Relaxed structures: I4/mmm HfH2(101) on Fm-3m Au(111)

11 cells of HfH2(101) on 14 of Au(111), with [1-3-1] along [10-1]; the film is strained by −0.4% and −1.8% in the plane and +1.5% along its normal. The learned potential PET-MAD placed the film on the substrate, for up to three pairs of terminations. DFT then relaxed up to 6 Å on each side of the interface, with the rest of the substrate held and the rest of the film rigid, and the same atoms of each slab alone.

The interface (70 Au, 88 H and 44 Hf atoms), relaxed in r2SCAN+rVV10:
202
Lattice="-5.8147 0 0 1.4537 -17.6249 0 0 0 34.56" pbc="T T F"
Au -4.359 -15.949 6.63
Au -1.452 -15.949 6.63
Au -2.906 -13.431 6.63
Au 0.001 -13.431 6.63
Au -4.359 -10.913 6.63
Au -1.452 -10.913 6.63
Au -2.906 -8.396 6.63
Au 0.001 -8.396 6.63
Au -4.359 -5.878 6.63
Au -1.452 -5.878 6.63
Au -2.906 -3.36 6.63
Au 0.001 -3.36 6.63
Au -4.359 -0.842 6.63
Au -1.452 -0.842 6.63
Au -2.907 -15.111 9.058
Au 0 -15.111 9.058
Au -4.361 -12.593 9.058
Au -1.454 -12.593 9.058
Au -2.907 -10.075 9.058
Au 0 -10.075 9.058
Au -4.361 -7.558 9.058
Au -1.453 -7.558 9.058
Au -2.907 -5.04 9.058
Au 0 -5.04 9.058
Au -4.361 -2.522 9.058
Au -1.454 -2.522 9.058
Au -2.907 -0.004 9.058
Au 0 -0.004 9.058
Au -2.907 -16.786 11.429
Au 0 -16.786 11.429
Au -4.361 -14.268 11.429
Au -1.454 -14.268 11.429
Au -2.907 -11.75 11.429
Au 0 -11.75 11.429
Au -4.361 -9.232 11.429
Au -1.454 -9.232 11.429
Au -2.907 -6.714 11.429
Au 0 -6.714 11.429
Au -4.361 -4.196 11.429
Au -1.454 -4.196 11.429
Au -2.907 -1.679 11.429
Au 0 -1.679 11.429
Au -4.405 -15.941 13.714
Au -1.503 -10.896 13.739
Au -1.387 -5.894 13.736
Au -1.476 -16.017 13.797
Au -2.94 -13.407 13.776
Au -0.031 -13.408 13.815
Au -4.369 -10.938 13.763
Au -2.886 -8.372 13.839
Au 0.019 -8.382 13.792
Au -4.361 -5.861 13.76
Au -2.839 -3.356 13.804
Au 0.059 -3.345 13.868
Au -1.498 -0.866 13.876
Au -4.396 -0.874 13.954
Au -2.993 -15.065 16.057
Au -0.043 -10.176 16.053
Au -2.781 -5.362 16.053
Au 1.133 -17.2 16.204
Au -0.31 -14.894 16.209
Au -1.602 -12.408 16.212
Au -3.124 -10.036 16.227
Au -4.379 -7.519 16.219
Au -0.079 -5.018 16.271
Au -4.435 -12.678 16.405
Au -1.363 -7.79 16.377
Au -3.768 -2.909 16.404
Au -0.788 -2.241 16.361
Au -3.225 -0.129 16.444
H -1.59 -3.516 18.338
H -2.651 -16.274 18.378
H 0.404 -14.725 18.364
H -2.35 -13.127 18.376
H 0.664 -11.469 18.407
H -2.087 -9.91 18.352
H -4.891 -8.321 18.367
H -1.871 -6.674 18.407
H -4.584 -5.106 18.353
H -4.365 -1.903 18.399
H -1.288 -0.293 18.436
Hf -0.73 -16.281 18.746
Hf 0.061 -6.641 18.737
Hf -2.432 -1.827 18.723
Hf -5.186 -0.238 18.743
Hf -3.521 -14.62 18.783
Hf -0.434 -13.052 18.779
Hf -3.217 -11.463 18.768
Hf -0.208 -9.822 18.816
Hf -2.978 -8.257 18.77
Hf -2.704 -5.016 18.82
Hf -5.485 -3.458 18.75
H 1.186 -16.208 19.52
H -1.584 -14.604 19.515
H -1.317 -11.401 19.536
H -4.09 -9.8 19.534
H -3.847 -6.598 19.527
H -0.783 -4.99 19.542
H -0.527 -1.791 19.532
H -3.299 -0.182 19.548
H -4.36 -12.974 19.562
H -1.075 -8.165 19.551
H -3.578 -3.361 19.555
H -0.771 -16.182 20.833
H -3.026 -8.166 20.848
H 0.018 -6.564 20.838
H -5.529 -3.358 20.841
H -2.492 -1.758 20.829
H -5.271 -0.161 20.833
H -3.545 -14.58 20.861
H -0.511 -12.977 20.852
H -3.282 -11.371 20.853
H -0.245 -9.77 20.882
H -2.76 -4.963 20.881
Hf 1.138 -16.132 21.566
Hf -1.633 -14.526 21.573
Hf -4.41 -12.918 21.574
Hf -1.372 -11.322 21.58
Hf -4.144 -9.716 21.58
Hf -1.113 -8.105 21.572
Hf -3.889 -6.514 21.575
Hf -0.838 -4.908 21.574
Hf -3.62 -3.3 21.57
Hf -0.582 -1.706 21.563
Hf -3.355 -0.099 21.559
H -2.785 -16.037 22.272
H 0.262 -14.437 22.27
H -2.517 -12.837 22.272
H 0.522 -11.228 22.277
H -2.25 -9.626 22.273
H -5.034 -8.027 22.27
H -1.993 -6.417 22.274
H -4.762 -4.817 22.272
H -1.727 -3.216 22.271
H -4.503 -1.611 22.266
H -1.464 -0.015 22.267
H -2.012 -17.529 23.604
H 1.028 -15.927 23.604
H -1.748 -14.325 23.604
H -4.523 -12.722 23.604
H -1.483 -11.12 23.604
H -4.259 -9.518 23.604
H -1.219 -7.916 23.604
H -3.994 -6.313 23.604
H -0.955 -4.711 23.604
H -3.73 -3.109 23.604
H -0.69 -1.507 23.604
Hf -0.11 -17.453 24.3
Hf -2.885 -15.851 24.3
Hf 0.155 -14.249 24.3
Hf -2.62 -12.646 24.3
Hf 0.419 -11.044 24.3
Hf -2.356 -9.442 24.3
Hf -5.131 -7.839 24.3
Hf -2.092 -6.237 24.3
Hf -4.867 -4.635 24.3
Hf -1.828 -3.033 24.3
Hf -4.603 -1.43 24.3
H -4.029 -17.376 25.056
H -0.99 -15.774 25.056
H -3.765 -14.171 25.056
H -0.725 -12.569 25.056
H -3.5 -10.967 25.056
H -0.461 -9.365 25.056
H -3.236 -7.762 25.056
H -0.197 -6.16 25.056
H -2.972 -4.558 25.056
H 0.068 -2.955 25.056
H -2.708 -1.353 25.056
H -0.217 -17.254 26.371
H -2.992 -15.652 26.371
H 0.047 -14.049 26.371
H -2.728 -12.447 26.371
H 0.311 -10.845 26.371
H -2.464 -9.243 26.371
H 0.576 -7.64 26.371
H -2.199 -6.038 26.371
H -4.975 -4.436 26.371
H -1.935 -2.834 26.371
H -4.71 -1.231 26.371
Hf -4.143 -17.157 27.085
Hf -1.104 -15.555 27.085
Hf -3.879 -13.953 27.085
Hf -0.839 -12.351 27.085
Hf -3.615 -10.748 27.085
Hf -0.575 -9.146 27.085
Hf -3.35 -7.544 27.085
Hf -0.311 -5.942 27.085
Hf -3.086 -4.339 27.085
Hf -0.046 -2.737 27.085
Hf -2.822 -1.135 27.085
H -2.235 -17.108 27.915
H 0.804 -15.506 27.915
H -1.971 -13.904 27.915
H -4.746 -12.301 27.915
H -1.707 -10.699 27.915
H -4.482 -9.097 27.915
H -1.442 -7.494 27.915
H -4.217 -5.892 27.915
H -1.178 -4.29 27.915
H -3.953 -2.688 27.915
H -0.914 -1.085 27.915

The strained slab of I4/mmm HfH2(101) alone (88 H and 44 Hf atoms), relaxed in r2SCAN+rVV10:
132
Lattice="-5.8147 0 0 1.4537 -17.6249 0 0 0 23.04" pbc="T T F"
H -2.516 -16.538 6.554
H 0.524 -14.936 6.554
H -2.251 -13.334 6.553
H 0.788 -11.731 6.554
H -1.987 -10.129 6.554
H -4.762 -8.527 6.554
H -1.722 -6.925 6.554
H -4.498 -5.322 6.553
H -1.458 -3.72 6.553
H -4.234 -2.118 6.553
H -1.194 -0.515 6.554
Hf -0.594 -16.501 7.431
Hf -3.369 -14.899 7.431
Hf -0.33 -13.297 7.431
Hf -3.105 -11.695 7.431
Hf -0.066 -10.092 7.431
Hf -2.841 -8.49 7.431
Hf 0.199 -6.888 7.431
Hf -2.577 -5.285 7.431
Hf -5.352 -3.683 7.431
Hf -2.312 -2.081 7.431
Hf -5.088 -0.479 7.431
H 1.298 -16.408 8.083
H -1.477 -14.806 8.083
H -4.252 -13.203 8.083
H -1.212 -11.601 8.083
H -3.988 -9.999 8.083
H -0.948 -8.396 8.083
H -3.723 -6.794 8.083
H -0.684 -5.192 8.083
H -3.459 -3.59 8.083
H -0.42 -1.988 8.083
H -3.195 -0.385 8.083
H -0.705 -16.285 9.409
H -3.481 -14.683 9.409
H -0.441 -13.081 9.409
H -3.216 -11.478 9.409
H -0.177 -9.876 9.409
H -2.952 -8.274 9.409
H 0.087 -6.671 9.409
H -2.688 -5.069 9.409
H -5.463 -3.467 9.409
H -2.424 -1.865 9.409
H -5.199 -0.262 9.409
Hf 1.185 -16.187 10.159
Hf -1.591 -14.585 10.159
Hf -4.366 -12.982 10.159
Hf -1.326 -11.38 10.159
Hf -4.102 -9.778 10.159
Hf -1.062 -8.175 10.159
Hf -3.837 -6.573 10.159
Hf -0.798 -4.971 10.159
Hf -3.573 -3.369 10.159
Hf -0.534 -1.766 10.159
Hf -3.309 -0.164 10.159
H -2.734 -16.099 10.852
H 0.306 -14.497 10.852
H -2.47 -12.894 10.852
H 0.57 -11.292 10.852
H -2.205 -9.69 10.852
H -4.98 -8.088 10.852
H -1.941 -6.485 10.852
H -4.716 -4.883 10.852
H -1.677 -3.281 10.852
H -4.452 -1.679 10.852
H -1.412 -0.076 10.852
H -1.983 -17.549 12.184
H 1.057 -15.947 12.184
H -1.719 -14.344 12.184
H -4.494 -12.742 12.184
H -1.454 -11.14 12.184
H -4.229 -9.538 12.184
H -1.19 -7.935 12.184
H -3.965 -6.333 12.184
H -0.926 -4.731 12.184
H -3.701 -3.129 12.184
H -0.661 -1.526 12.184
Hf -0.081 -17.473 12.88
Hf -2.856 -15.871 12.88
Hf 0.184 -14.268 12.88
Hf -2.591 -12.666 12.88
Hf 0.448 -11.064 12.88
Hf -2.327 -9.462 12.88
Hf -5.102 -7.859 12.88
Hf -2.063 -6.257 12.88
Hf -4.838 -4.655 12.88
Hf -1.798 -3.052 12.88
Hf -4.574 -1.45 12.88
H -4 -17.396 13.636
H -0.96 -15.793 13.636
H -3.736 -14.191 13.636
H -0.696 -12.589 13.636
H -3.471 -10.987 13.636
H -0.432 -9.384 13.636
H -3.207 -7.782 13.636
H -0.168 -6.18 13.636
H -2.943 -4.578 13.636
H 0.097 -2.975 13.636
H -2.678 -1.373 13.636
H -0.188 -17.274 14.952
H -2.963 -15.671 14.952
H 0.076 -14.069 14.952
H -2.699 -12.467 14.952
H 0.341 -10.865 14.952
H -2.435 -9.262 14.952
H 0.605 -7.66 14.952
H -2.17 -6.058 14.952
H -4.945 -4.456 14.952
H -1.906 -2.853 14.952
H -4.681 -1.251 14.952
Hf -4.114 -17.177 15.665
Hf -1.075 -15.575 15.665
Hf -3.85 -13.973 15.665
Hf -0.81 -12.37 15.665
Hf -3.585 -10.768 15.665
Hf -0.546 -9.166 15.665
Hf -3.321 -7.564 15.665
Hf -0.282 -5.962 15.665
Hf -3.057 -4.359 15.665
Hf -0.017 -2.757 15.665
Hf -2.793 -1.155 15.665
H -2.206 -17.128 16.495
H 0.833 -15.526 16.495
H -1.942 -13.923 16.495
H -4.717 -12.321 16.495
H -1.677 -10.719 16.495
H -4.453 -9.117 16.495
H -1.413 -7.514 16.495
H -4.188 -5.912 16.495
H -1.149 -4.31 16.495
H -3.924 -2.708 16.495
H -0.885 -1.105 16.495
